Relaxed crystal structures

NiNb2O6 (Pbcn), relaxed in r2SCAN+U+rVV10:
{"group": "Pbcn", "cell": {"a": 14.04, "b": 5.678, "c": 5.008}, "sites": [["Ni", "4c", 0, 0.155, 0.25], ["Nb", "8d", 0.1587, 0.3167, 0.7439], ["O", "8d", 0.0788, 0.1143, 0.9115], ["O", "8d", 0.0939, 0.3932, 0.4196], ["O", "8d", 0.2442, 0.3778, 0.073]]}

NiReAsO7 (P-3), relaxed in r2SCAN+U+rVV10:
{"group": "P-3", "cell": {"a": 4.852, "c": 11.715}, "sites": [["Ni", "2c", 0, 0, 0.1831], ["As", "2d", "2/3", "1/3", -0.0016], ["Re", "2d", "2/3", "1/3", 0.3467], ["O", "6g", 0.3664, 0.0011, 0.0857], ["O", "6g", 0.3226, 0.313, 0.2939], ["O", "2d", "2/3", "1/3", 0.4919]]}

NiTcAsO7 (P-3), relaxed in r2SCAN+U+rVV10:
{"group": "P-3", "cell": {"a": 4.841, "c": 11.68}, "sites": [["Ni", "2c", 0, 0, 0.184], ["As", "2d", "2/3", "1/3", -0.0014], ["Tc", "2d", "2/3", "1/3", 0.3467], ["O", "6g", 0.366, 0.0009, 0.086], ["O", "6g", 0.3242, 0.3136, 0.2943], ["O", "2d", "2/3", "1/3", 0.4907]]}

Ni2GeRe2TeO14 (P-31c), relaxed in r2SCAN+U+rVV10:
{"group": "P-31c", "cell": {"a": 5.008, "c": 23.143}, "sites": [["Ni", "4e", 0, 0, 0.3436], ["Ge", "2d", "2/3", "1/3", 0.25], ["Te", "2c", "1/3", "2/3", 0.25], ["Re", "4f", "2/3", "1/3", 0.4242], ["O", "12i", 0.3611, 0.0047, 0.2948], ["O", "12i", 0.3261, 0.3009, 0.3982], ["O", "4f", "2/3", "1/3", 0.4977]]}

Ni2VRe2AsO14 (P-31c), relaxed in r2SCAN+U+rVV10:
{"group": "P-31c", "cell": {"a": 4.897, "c": 23.232}, "sites": [["Ni", "4e", 0, 0, 0.3414], ["V", "2d", "2/3", "1/3", 0.25], ["As", "2c", "1/3", "2/3", 0.25], ["Re", "4f", "2/3", "1/3", 0.4233], ["O", "12i", 0.3599, -0.0069, 0.293], ["O", "12i", 0.3238, 0.3093, 0.3968], ["O", "4f", "2/3", "1/3", 0.4965]]}

Ni2MnRe2TeO14 (P-31c), relaxed in r2SCAN+U+rVV10:
{"group": "P-31c", "cell": {"a": 5.006, "c": 23.087}, "sites": [["Ni", "4e", 0, 0, 0.3432], ["Mn", "2d", "2/3", "1/3", 0.25], ["Te", "2c", "1/3", "2/3", 0.25], ["Re", "4f", "2/3", "1/3", 0.4239], ["O", "12i", 0.3601, 0.004, 0.2949], ["O", "12i", 0.3259, 0.3014, 0.398], ["O", "4f", "2/3", "1/3", 0.4976]]}

Ni4TiGeRe4Te2O28 (P312), relaxed in r2SCAN+U+rVV10:
{"group": "P312", "cell": {"a": 5.05, "c": 23.04}, "sites": [["Ti", "1e", "2/3", "1/3", 0], ["Te", "1c", "1/3", "2/3", 0], ["Ge", "1d", "1/3", "2/3", 0.5], ["Te", "1f", "2/3", "1/3", 0.5], ["Ni", "2g", 0, 0, 0.0945], ["Ni", "2g", 0, 0, 0.4067], ["Re", "2i", "2/3", "1/3", 0.1751], ["Re", "2h", "1/3", "2/3", 0.3261], ["O", "6l", 0.3519, -0.0055, 0.0455], ["O", "6l", 0.3271, 0.2964, 0.149], ["O", "2i", "2/3", "1/3", 0.249], ["O", "6l", 0.6384, 0.9957, 0.4552], ["O", "6l", 0.6732, 0.7033, 0.352], ["O", "2h", "1/3", "2/3", 0.2522]]}

Ni4TiGeRe4Te2O28 (P312), relaxed in r2SCAN:
{"group": "P312", "cell": {"a": 5.063, "c": 23.346}, "sites": [["Ti", "1e", "2/3", "1/3", 0], ["Te", "1c", "1/3", "2/3", 0], ["Ge", "1d", "1/3", "2/3", 0.5], ["Te", "1f", "2/3", "1/3", 0.5], ["Ni", "2g", 0, 0, 0.0934], ["Ni", "2g", 0, 0, 0.4075], ["Re", "2i", "2/3", "1/3", 0.1726], ["Re", "2h", "1/3", "2/3", 0.3283], ["O", "6l", 0.3514, -0.0053, 0.0449], ["O", "6l", 0.3258, 0.2922, 0.1469], ["O", "2i", "2/3", "1/3", 0.2455], ["O", "6l", 0.6389, 0.9959, 0.4558], ["O", "6l", 0.6744, 0.7073, 0.3539], ["O", "2h", "1/3", "2/3", 0.2555]]}

Ni2GeMoRe2O14 (P-31c), relaxed in r2SCAN+U+rVV10:
{"group": "P-31c", "cell": {"a": 4.994, "c": 23.099}, "sites": [["Ni", "4e", 0, 0, 0.3431], ["Ge", "2d", "2/3", "1/3", 0.25], ["Mo", "2c", "1/3", "2/3", 0.25], ["Re", "4f", "2/3", "1/3", 0.4236], ["O", "12i", 0.3603, 0.0045, 0.2943], ["O", "12i", 0.3263, 0.3042, 0.3977], ["O", "4f", "2/3", "1/3", 0.4972]]}

Ni4MnRe4As2TeO28 (P312), relaxed in r2SCAN+U+rVV10:
{"group": "P312", "cell": {"a": 4.924, "c": 23.291}, "sites": [["Mn", "1e", "2/3", "1/3", 0], ["Te", "1c", "1/3", "2/3", 0], ["As", "1d", "1/3", "2/3", 0.5], ["As", "1f", "2/3", "1/3", 0.5], ["Ni", "2g", 0, 0, 0.0938], ["Ni", "2g", 0, 0, 0.4089], ["Re", "2i", "2/3", "1/3", 0.1747], ["Re", "2h", "1/3", "2/3", 0.3274], ["O", "6l", 0.3591, 0.0049, 0.0451], ["O", "6l", 0.3245, 0.3088, 0.1486], ["O", "2i", "2/3", "1/3", 0.2477], ["O", "6l", 0.6332, 0.0001, 0.4572], ["O", "6l", 0.676, 0.6932, 0.3536], ["O", "2h", "1/3", "2/3", 0.2544]]}

Ni4MnRe2As4TeO26 (P3), relaxed in r2SCAN+U+rVV10:
{"group": "P3", "cell": {"a": 4.853, "c": 20.552}, "sites": [["Mn", "1c", "2/3", "1/3", 0], ["Te", "1b", "1/3", "2/3", 0], ["Ni", "1a", 0, 0, 0.1095], ["Ni", "1a", 0, 0, 0.8905], ["Ni", "1a", 0, 0, 0.3194], ["Ni", "1a", 0, 0, 0.6806], ["As", "1c", "2/3", "1/3", 0.2147], ["As", "1b", "1/3", "2/3", 0.2158], ["As", "1c", "2/3", "1/3", 0.7844], ["As", "1b", "1/3", "2/3", 0.7851], ["Re", "1c", "2/3", "1/3", 0.4127], ["Re", "1b", "1/3", "2/3", 0.5873], ["O", "3d", 0.355, 0.0055, 0.0513], ["O", "3d", 0.9947, 0.6451, 0.9487], ["O", "3d", 0.6374, -0.0008, 0.1668], ["O", "3d", 0.3623, 0.0002, 0.8332], ["O", "3d", 0.3674, 0.0007, 0.2641], ["O", "3d", 0.6328, 0.9996, 0.7359], ["O", "3d", 0.3225, 0.3126, 0.3826], ["O", "3d", 0.6775, 0.6874, 0.6174], ["O", "1c", "2/3", "1/3", 0.4955], ["O", "1b", "1/3", "2/3", 0.5045]]}

Ni4MnRe2As4TeO26 (P-1), relaxed in r2SCAN+U+rVV10:
{"group": "P-1", "cell": {"a": 9.722, "b": 4.851, "c": 20.535, "alpha": 90.01, "beta": 90.02, "gamma": 119.96}, "sites": [["As", "2i", 0.3338, 0.3333, 0.0006], ["As", "2i", 0.8331, 0.3337, -0.0003], ["O", "2i", 0.1809, -0.0013, 0.0488], ["O", "2i", 0.6826, 0.0011, 0.0483], ["O", "2i", -0.0003, 0.3637, 0.0486], ["O", "2i", 0.5006, 0.3633, 0.0485], ["O", "2i", 0.3186, 0.6363, 0.0489], ["O", "2i", 0.8181, 0.6375, 0.0481], ["Ni", "2i", -0.0034, 0.0003, 0.1053], ["Ni", "2i", 0.5036, 0.0001, 0.1063], ["O", "2i", 0.3273, 0.0043, 0.1625], ["O", "2i", 0.8197, 0.0014, 0.1658], ["O", "2i", 0.9906, 0.6341, 0.1637], ["O", "2i", 0.5087, 0.6511, 0.1646], ["O", "2i", 0.1765, 0.347, 0.1634], ["O", "2i", 0.6796, 0.3608, 0.1646], ["Mn", "2i", 0.3428, 0.3425, 0.2134], ["Te", "2i", 0.168, 0.6674, 0.214], ["As", "2i", 0.8249, 0.3252, 0.2134], ["As", "2i", 0.6659, 0.6663, 0.2142], ["O", "2i", 0.1814, 0.007, 0.2648], ["O", "2i", 0.6827, 0, 0.2636], ["O", "2i", 0.9902, 0.3535, 0.2646], ["O", "2i", 0.508, 0.3711, 0.2635], ["O", "2i", 0.3247, 0.6421, 0.2654], ["O", "2i", 0.817, 0.6324, 0.2624], ["Ni", "2i", -0.003, -0.0071, 0.32], ["Ni", "2i", 0.5041, 0.0081, 0.3191], ["O", "2i", 0.1607, 0.3129, 0.3815], ["O", "2i", 0.6634, 0.3156, 0.3833], ["O", "2i", 0.3453, 0.0146, 0.3815], ["O", "2i", 0.8427, 0.0062, 0.3835], ["O", "2i", 0.4953, 0.6812, 0.3824], ["O", "2i", 0.9958, 0.6748, 0.383], ["Re", "2i", 0.3333, 0.3361, 0.4116], ["Re", "2i", 0.834, 0.332, 0.4134], ["O", "2i", 0.3328, 0.3334, 0.4944], ["O", "2i", 0.8339, 0.3335, 0.4962]]}
